Relaxed surfaces of HfRe3N6 (P63/mcm)

Miller indices refer to the conventional cell with roughly a = 5.0 Å, c = 10.7 Å. A slab's termination, or an adsorbate's site, needn't be the most stable one. Unless it was free, the lattice is the bulk crystal's, which may come from another functional.

A (0001) slab with N10Re6 beyond the crystal's formula (Hf4N34Re18), relaxed in r2SCAN:
56
Lattice="4.9364 0 0 0 8.5501 0 0 0 28.2515" pbc="T T F"
N 4.11 1.412 7.502
N 1.648 2.89 7.524
N 4.117 4.307 7.546
N 4.135 7.089 7.546
N 1.644 8.503 7.524
Re 0.824 1.428 8.687
Re 3.296 2.833 8.713
Re 0.801 4.247 8.679
Re 3.35 5.71 8.708
Re 0.831 7.124 8.685
Re 3.28 8.542 8.715
N 1.659 5.685 9.899
N 4.127 1.407 9.964
N 1.656 2.853 9.979
N 4.106 4.264 10.001
N 4.13 7.134 10
N 1.641 8.545 9.978
Hf 0.01 0.005 11.337
Hf 2.445 4.303 11.305
N 3.324 0.014 12.887
N 0.804 1.41 12.888
N 3.267 2.897 12.888
N 0.851 4.288 12.888
N 3.268 5.683 12.887
N 0.805 7.164 12.889
Re 1.665 0.014 14.126
Re 4.099 1.46 14.126
Re 1.632 2.848 14.126
Re 4.126 4.288 14.126
Re 1.631 5.729 14.126
Re 4.099 7.119 14.126
N 3.324 0.014 15.364
N 0.804 1.41 15.364
N 3.267 2.897 15.363
N 0.851 4.288 15.364
N 3.268 5.683 15.364
N 0.805 7.164 15.363
Hf 0.01 0.005 16.915
Hf 2.445 4.303 16.947
N 4.127 1.407 18.287
N 1.656 2.853 18.273
N 4.106 4.264 18.25
N 4.13 7.134 18.251
N 1.641 8.545 18.273
N 1.659 5.685 18.352
Re 3.296 2.833 19.538
Re 3.35 5.71 19.544
Re 3.28 8.542 19.536
Re 0.824 1.428 19.565
Re 0.801 4.247 19.572
Re 0.831 7.124 19.567
N 4.11 1.412 20.75
N 1.648 2.89 20.727
N 4.117 4.307 20.705
N 4.135 7.089 20.705
N 1.644 8.503 20.728

A (0001) slab with N4Re3 beyond the crystal's formula (Hf2N16Re9), relaxed in r2SCAN:
27
Lattice="4.9364 0 0 -2.4682 4.275 0 0 0 28.2515" pbc="T T F"
N 1.646 0.014 7.555
N -0.811 1.433 7.555
Re 3.264 0.054 8.709
Re 0.824 1.427 8.716
Re -1.585 2.854 8.709
N 1.662 2.878 9.897
N 1.643 0.02 10.018
N -0.804 1.433 10.018
Hf 2.449 4.242 11.333
N 0.791 1.369 12.89
N 3.258 2.853 12.888
N 0.842 4.248 12.888
Re 4.089 1.417 14.126
Re 1.619 2.804 14.126
Re -0.817 4.249 14.126
N 0.791 1.369 15.362
N 3.258 2.853 15.363
N 0.842 4.248 15.363
Hf 2.449 4.242 16.918
N 1.643 0.02 18.233
N -0.804 1.433 18.233
N 1.662 2.878 18.354
Re 3.264 0.054 19.543
Re 0.824 1.427 19.536
Re -1.585 2.854 19.543
N 1.646 0.014 20.696
N -0.811 1.433 20.696

A (0001) slab with N6Re3 beyond the crystal's formula (Hf2N18Re9), relaxed in r2SCAN:
29
Lattice="4.9364 0 0 -2.4682 4.275 0 0 0 28.2515" pbc="T T F"
N 3.298 0 7.509
N 0.819 1.419 7.509
N -1.649 2.856 7.509
Re 1.662 0 8.686
Re -0.831 1.44 8.686
Re 1.637 2.836 8.686
N 3.306 0 9.964
N 0.815 1.412 9.964
N -1.653 2.863 9.964
Hf 0 0 11.313
N 1.611 0 12.887
N -0.806 1.396 12.887
N 1.662 2.879 12.887
Re 3.271 0 14.126
Re 0.833 1.442 14.126
Re -1.635 2.833 14.126
N 1.611 0 15.364
N -0.806 1.396 15.364
N 1.662 2.879 15.364
Hf 0 0 16.938
N 3.306 0 18.287
N 0.815 1.412 18.287
N -1.653 2.863 18.287
Re 1.662 0 19.566
Re -0.831 1.44 19.566
Re 1.637 2.836 19.566
N 3.298 0 20.743
N 0.819 1.419 20.743
N -1.649 2.856 20.743
